Relaxed point defects in Li2TaNbO6 (R3)

Each is one defect in a periodic cell, named by the atoms that it adds and removes. Nearby atoms may have rearranged, and its site needn't be the most stable one. Unless it was free, the lattice is the bulk crystal's, which may come from another functional.

Zr in place of one Nb atom (Li16Nb7O48Ta8Zr, charge +3), loosely relaxed in HSE06:
80
Lattice="-5.1363 -8.8963 0 -10.2726 0 0 -5.1363 -2.9654 -9.2268" pbc="T T T"
Li -12.798 -7.429 -9.173
Li -10.16 -3.035 -9.174
Ta -17.715 -10.36 -8.867
Ta -12.885 -10.356 -8.55
Ta -15.432 -6.009 -8.531
Ta -10.315 -5.941 -8.545
O -16.307 -10.573 -7.624
O -11.214 -10.575 -7.647
O -13.508 -8.854 -7.591
O -16.478 -7.31 -7.619
O -11.355 -7.252 -7.648
O -8.675 -6.339 -7.592
O -5.971 -4.507 -7.624
O -10.884 -4.428 -7.591
O -8.708 -2.827 -7.639
O -13.831 -6.121 -7.525
O -13.71 -2.647 -7.42
O -8.552 -9.288 -7.318
Li -10.488 -8.84 -7.063
Li -7.932 -4.546 -7.066
Li -15.414 -8.909 -6.927
Li -12.758 -4.502 -6.81
O -8.648 -10.453 -6.475
Zr -5.366 -3.16 -6.37
Nb -12.848 -7.41 -6.209
Nb -10.246 -2.938 -6.208
Nb -7.679 -7.369 -6.122
O -14.744 -10.324 -5.272
O -11.722 -8.783 -5.328
O -16.942 -8.74 -5.285
O -14.464 -7.639 -5.251
O -12.192 -5.906 -5.274
O -9.236 -4.31 -5.313
O -14.374 -4.249 -5.269
O -11.867 -3.211 -5.271
O -9.34 -7.726 -5.233
O -7.042 -5.875 -5.242
O -6.885 -3.09 -5.147
Li -10.301 -5.814 -4.69
Li -12.83 -10.294 -4.621
Li -15.346 -5.917 -4.533
Li -12.622 -1.499 -4.52
Ta -15.404 -8.884 -3.911
Ta -12.904 -4.423 -3.936
Ta -7.698 -4.38 -3.93
Ta -10.391 -8.731 -3.794
O -8.693 -9.141 -3.05
O -13.758 -9.12 -2.965
O -5.767 -7.38 -2.967
O -13.883 -5.754 -3.001
O -8.735 -5.801 -3.018
O -11.217 -4.664 -2.982
O -6.105 -4.655 -2.958
O -3.228 -2.893 -3.008
O -11.289 -1.312 -3.012
O -6.143 -1.325 -3.034
O -11.071 -7.33 -2.868
O -8.446 -2.956 -2.889
Li -12.999 -7.381 -2.529
Li -10.415 -2.953 -2.395
Li -5.141 -2.946 -2.355
Li -7.674 -7.445 -2.35
Nb -10.153 -5.823 -1.68
Nb -5.151 -5.918 -1.586
Nb -7.78 -1.575 -1.63
Nb -2.588 -1.461 -1.621
O -12.11 -8.87 -0.671
O -7.115 -8.798 -0.74
O -14.339 -7.252 -0.672
O -9.32 -7.219 -0.677
O -6.796 -6.142 -0.675
O -4.488 -4.407 -0.668
O -9.577 -4.347 -0.653
O -11.781 -2.774 -0.726
O -6.693 -2.807 -0.685
O -11.922 -5.968 -0.618
O -4.192 -1.738 -0.639
O -9.314 -1.612 -0.543
Li -5.214 -8.814 -0.252
Li -2.585 -4.267 -0.14

Zr in place of one Nb atom (Li16Nb7O48Ta8Zr, charge +2, atomic moments summing to 0.8 μB), loosely relaxed in HSE06:
80
Lattice="-5.1363 -8.8963 0 -10.2726 0 0 -5.1363 -2.9654 -9.2268" pbc="T T T"
Li -12.769 -7.418 -9.185
Li -7.753 -7.28 -9.21
Li -10.258 -2.971 -9.185
Ta -17.778 -10.119 -8.737
Ta -15.386 -5.995 -8.559
Ta -12.852 -10.389 -8.541
Ta -10.298 -5.897 -8.543
O -8.339 -8.784 -7.675
O -5.935 -4.489 -7.686
O -11.19 -10.61 -7.632
O -16.319 -10.536 -7.615
O -13.479 -8.866 -7.604
O -16.398 -7.27 -7.616
O -11.307 -7.246 -7.646
O -8.672 -6.155 -7.597
O -13.785 -6.136 -7.561
O -10.941 -4.388 -7.608
O -8.715 -2.825 -7.629
O -13.746 -2.558 -7.287
Li -10.283 -8.837 -7.184
Li -7.906 -4.527 -7.001
Li -15.376 -8.886 -6.898
Li -12.739 -4.604 -6.791
Zr -5.393 -3.236 -6.294
O -8.801 -10.782 -6.168
Nb -12.81 -7.457 -6.217
Nb -7.696 -7.414 -6.214
Nb -10.265 -2.947 -6.213
O -14.766 -10.327 -5.276
O -11.735 -8.818 -5.322
O -16.939 -8.716 -5.286
O -9.352 -7.776 -5.295
O -14.448 -7.658 -5.279
O -12.169 -5.933 -5.283
O -7.082 -5.856 -5.312
O -14.386 -4.381 -5.27
O -9.287 -4.297 -5.292
O -11.9 -3.221 -5.28
O -6.948 -3.091 -5.168
Li -10.283 -5.844 -4.688
Li -12.86 -10.328 -4.554
Li -15.398 -5.974 -4.552
Li -12.62 -1.474 -4.517
Ta -15.397 -8.881 -3.917
Ta -12.893 -4.464 -3.926
Ta -7.717 -4.389 -3.915
Ta -10.372 -8.746 -3.819
O -8.675 -9.161 -3.084
O -8.722 -5.847 -3.052
O -13.75 -9.111 -2.985
O -5.762 -7.37 -2.983
O -13.847 -5.788 -2.961
O -11.189 -4.666 -3.02
O -6.099 -4.664 -2.975
O -3.236 -2.924 -3.02
O -11.283 -1.31 -3.014
O -6.132 -1.32 -3.024
O -11.037 -7.341 -2.896
O -8.407 -2.955 -2.894
Li -7.658 -7.474 -2.368
Li -12.946 -7.409 -2.394
Li -10.35 -2.937 -2.412
Li -5.161 -2.953 -2.328
Nb -10.127 -5.836 -1.689
Nb -5.139 -5.91 -1.584
Nb -7.732 -1.468 -1.573
Nb -2.589 -1.503 -1.618
O -7.116 -8.82 -0.745
O -9.305 -7.219 -0.677
O -6.787 -6.157 -0.673
O -11.888 -5.959 -0.711
O -4.511 -4.374 -0.682
O -9.544 -4.349 -0.687
O -11.81 -2.811 -0.732
O -6.705 -2.785 -0.678
O -4.229 -1.696 -0.677
O -12.229 -8.804 -0.621
O -14.381 -7.243 -0.622
O -9.346 -1.622 -0.599
Li -5.23 -8.844 -0.215

Zr in place of one Nb atom (Li16Nb7O48Ta8Zr, charge +1), loosely relaxed in HSE06:
80
Lattice="-5.1363 -8.8963 0 -10.2726 0 0 -5.1363 -2.9654 -9.2268" pbc="T T T"
Li -12.783 -7.425 -9.192
Li -7.735 -7.338 -9.219
Li -10.273 -2.975 -9.188
Ta -12.877 -10.389 -8.56
Ta -17.84 -10.19 -8.648
Ta -15.377 -5.967 -8.551
Ta -10.287 -5.911 -8.535
O -11.241 -10.62 -7.678
O -8.308 -8.722 -7.709
O -5.847 -4.435 -7.701
O -16.303 -10.529 -7.612
O -13.494 -8.857 -7.625
O -11.272 -7.274 -7.641
O -16.382 -7.236 -7.6
O -13.756 -6.133 -7.581
O -8.656 -6.112 -7.596
O -10.95 -4.398 -7.618
O -8.733 -2.835 -7.646
O -13.754 -2.485 -7.244
Li -10.225 -8.962 -7.076
Li -7.83 -4.482 -6.979
Li -15.376 -8.878 -6.911
Li -12.792 -4.496 -6.809
Zr -5.309 -3.155 -6.264
Nb -12.797 -7.45 -6.236
Nb -7.703 -7.405 -6.22
Nb -10.269 -2.961 -6.219
O -8.994 -10.59 -6.045
O -14.767 -10.338 -5.281
O -11.73 -8.834 -5.345
O -16.937 -8.703 -5.304
O -14.432 -7.672 -5.291
O -9.353 -7.718 -5.287
O -12.159 -5.951 -5.279
O -7.076 -5.857 -5.308
O -14.383 -4.43 -5.267
O -9.286 -4.301 -5.293
O -11.893 -3.244 -5.285
O -6.942 -3.109 -5.187
Li -10.271 -5.853 -4.65
Li -12.865 -10.35 -4.566
Li -15.4 -5.988 -4.568
Li -12.722 -1.512 -4.639
Ta -15.403 -8.897 -3.925
Ta -12.908 -4.477 -3.937
Ta -7.71 -4.403 -3.922
Ta -10.368 -8.761 -3.847
O -8.677 -9.163 -3.099
O -13.755 -9.111 -2.989
O -5.766 -7.379 -2.997
O -13.844 -5.802 -2.953
O -8.743 -5.826 -3.043
O -11.207 -4.677 -3.004
O -6.093 -4.665 -2.978
O -3.247 -2.941 -3.023
O -11.291 -1.325 -3.032
O -6.13 -1.324 -3.027
O -11.037 -7.362 -2.915
O -8.4 -2.953 -2.909
Li -7.687 -7.461 -2.368
Li -10.339 -2.944 -2.391
Li -12.938 -7.411 -2.327
Li -5.16 -2.966 -2.312
Nb -10.181 -5.84 -1.663
Nb -5.145 -5.924 -1.586
Nb -7.728 -1.484 -1.591
Nb -2.592 -1.51 -1.641
O -7.129 -8.831 -0.764
O -9.32 -7.242 -0.705
O -6.81 -6.154 -0.7
O -11.903 -6.044 -0.695
O -9.564 -4.36 -0.685
O -4.513 -4.383 -0.688
O -11.82 -2.806 -0.721
O -6.707 -2.794 -0.68
O -4.234 -1.706 -0.696
O -12.255 -8.832 -0.595
O -14.409 -7.249 -0.622
O -9.354 -1.641 -0.639
Li -5.255 -8.86 -0.106

Zr in place of one Nb atom (Li16Nb7O48Ta8Zr, charge -1), loosely relaxed in HSE06:
80
Lattice="-5.1363 -8.8963 0 -10.2726 0 0 -5.1363 -2.9654 -9.2268" pbc="T T T"
Li -17.966 -7.435 -9.219
Li -5.137 -2.968 -9.202
Ta -17.964 -10.377 -8.551
Ta -12.852 -10.367 -8.552
Ta -15.415 -5.943 -8.551
Ta -10.272 -5.93 -8.541
O -11.206 -10.534 -7.661
O -5.824 -4.433 -7.669
O -13.798 -2.829 -7.67
O -16.327 -10.577 -7.619
O -8.343 -8.85 -7.629
O -13.501 -8.849 -7.627
O -16.408 -7.268 -7.629
O -11.265 -7.263 -7.621
O -13.768 -6.141 -7.625
O -8.629 -6.128 -7.615
O -10.925 -4.411 -7.622
O -8.712 -2.807 -7.632
Li -15.411 -8.895 -6.968
Li -10.247 -8.909 -6.953
Li -7.704 -4.428 -6.956
Li -12.851 -4.458 -6.943
Zr -5.138 -2.967 -6.25
Nb -12.829 -7.411 -6.225
Nb -7.708 -7.405 -6.221
Nb -10.273 -2.972 -6.221
O -14.768 -10.331 -5.298
O -9.583 -10.237 -5.281
O -16.972 -8.737 -5.298
O -11.85 -8.745 -5.292
O -14.49 -7.633 -5.304
O -9.355 -7.591 -5.307
O -12.17 -5.898 -5.306
O -7.045 -5.889 -5.297
O -14.354 -4.374 -5.273
O -9.302 -4.308 -5.296
O -11.927 -3.168 -5.306
O -6.892 -3.186 -5.281
Li -7.717 -10.371 -4.638
Li -15.396 -5.936 -4.618
Li -10.273 -5.937 -4.571
Li -7.71 -1.5 -4.612
Ta -15.41 -8.893 -3.934
Ta -10.249 -8.936 -3.948
Ta -12.889 -4.449 -3.948
Ta -7.684 -4.41 -3.947
O -13.768 -9.101 -3.004
O -8.627 -9.085 -2.974
O -10.911 -7.373 -3.03
O -5.783 -7.373 -3.009
O -13.831 -5.788 -2.98
O -8.706 -5.767 -3.026
O -11.205 -4.66 -3.022
O -6.061 -4.646 -2.992
O -8.369 -2.926 -2.977
O -3.222 -2.925 -3.001
O -11.269 -1.324 -3.008
O -6.132 -1.332 -3
Li -12.807 -7.418 -2.354
Li -7.72 -7.389 -2.342
Li -10.286 -2.99 -2.348
Li -5.135 -2.963 -2.325
Nb -10.272 -5.93 -1.665
Nb -5.134 -5.933 -1.612
Nb -7.706 -1.482 -1.612
Nb -2.562 -1.477 -1.615
O -12.18 -8.844 -0.705
O -7.055 -8.85 -0.687
O -14.412 -7.258 -0.683
O -9.263 -7.25 -0.707
O -11.922 -6.157 -0.714
O -6.799 -6.136 -0.711
O -9.636 -4.395 -0.709
O -4.492 -4.399 -0.683
O -11.839 -2.822 -0.707
O -6.7 -2.81 -0.681
O -9.355 -1.691 -0.692
O -4.219 -1.702 -0.689
Li -10.26 -8.887 -0.002
Li -7.722 -4.451 -0.01

Zr in place of one Nb atom (Li16Nb7O48Ta8Zr, atomic moments summing to 0.8 μB), relaxed in HSE06:
80
Lattice="-5.1363 -8.8963 0 -10.2726 0 0 -5.1363 -2.9654 -9.2268" pbc="T T T"
Li -15.394 -11.841 -9.218
Li -12.821 -7.413 -9.221
Ta -17.965 -10.389 -8.553
Ta -15.403 -5.972 -8.572
Ta -10.278 -5.908 -8.554
Ta -12.851 -10.36 -8.55
O -5.883 -4.458 -7.696
O -13.813 -2.843 -7.679
O -16.329 -10.579 -7.616
O -11.195 -10.515 -7.637
O -8.369 -8.883 -7.613
O -13.495 -8.845 -7.621
O -16.417 -7.281 -7.637
O -11.298 -7.238 -7.644
O -8.649 -6.158 -7.607
O -13.79 -6.129 -7.601
O -10.923 -4.4 -7.625
O -8.708 -2.804 -7.635
Li -10.306 -8.823 -7.11
Li -15.397 -8.907 -6.962
Li -7.777 -4.463 -6.956
Li -12.829 -4.451 -6.941
Zr -5.199 -3.087 -6.361
Nb -12.819 -7.412 -6.216
Nb -7.688 -7.427 -6.236
Nb -10.265 -2.961 -6.222
O -14.754 -10.33 -5.295
O -11.809 -8.754 -5.308
O -16.952 -8.744 -5.305
O -9.359 -7.702 -5.314
O -14.481 -7.628 -5.301
O -12.169 -5.899 -5.291
O -7.073 -5.912 -5.295
O -14.366 -4.353 -5.279
O -9.293 -4.312 -5.309
O -11.912 -3.179 -5.303
O -6.88 -3.197 -5.283
O -9.466 -10.323 -5.205
Li -15.395 -5.933 -4.591
Li -10.267 -5.906 -4.593
Li -12.723 -1.488 -4.571
Li -7.685 -1.5 -4.629
Ta -15.393 -8.881 -3.936
Ta -10.287 -8.832 -3.877
Ta -12.886 -4.432 -3.947
Ta -7.7 -4.413 -3.944
O -13.756 -9.097 -3.002
O -5.777 -7.37 -3.01
O -10.976 -7.345 -2.99
O -13.837 -5.769 -2.985
O -8.738 -5.777 -3.037
O -6.075 -4.656 -2.996
O -11.214 -4.645 -3.002
O -8.371 -2.925 -2.984
O -3.232 -2.891 -3.027
O -11.278 -1.307 -3.017
O -6.11 -1.342 -3.04
O -8.653 -9.046 -2.945
Li -10.297 -2.963 -2.379
Li -12.863 -7.391 -2.308
Li -7.708 -7.372 -2.338
Li -5.138 -2.967 -2.336
Nb -10.272 -5.895 -1.636
Nb -5.134 -5.921 -1.616
Nb -7.709 -1.481 -1.622
Nb -2.56 -1.467 -1.611
O -12.177 -8.841 -0.714
O -7.049 -8.844 -0.682
O -14.4 -7.252 -0.696
O -9.268 -7.23 -0.696
O -11.917 -6.139 -0.69
O -6.796 -6.14 -0.705
O -9.605 -4.379 -0.697
O -4.495 -4.393 -0.686
O -11.835 -2.821 -0.72
O -6.692 -2.802 -0.7
O -9.346 -1.691 -0.685
O -4.213 -1.695 -0.683
Li -15.396 -8.88 -0.057
Li -2.58 -4.462 -0.006
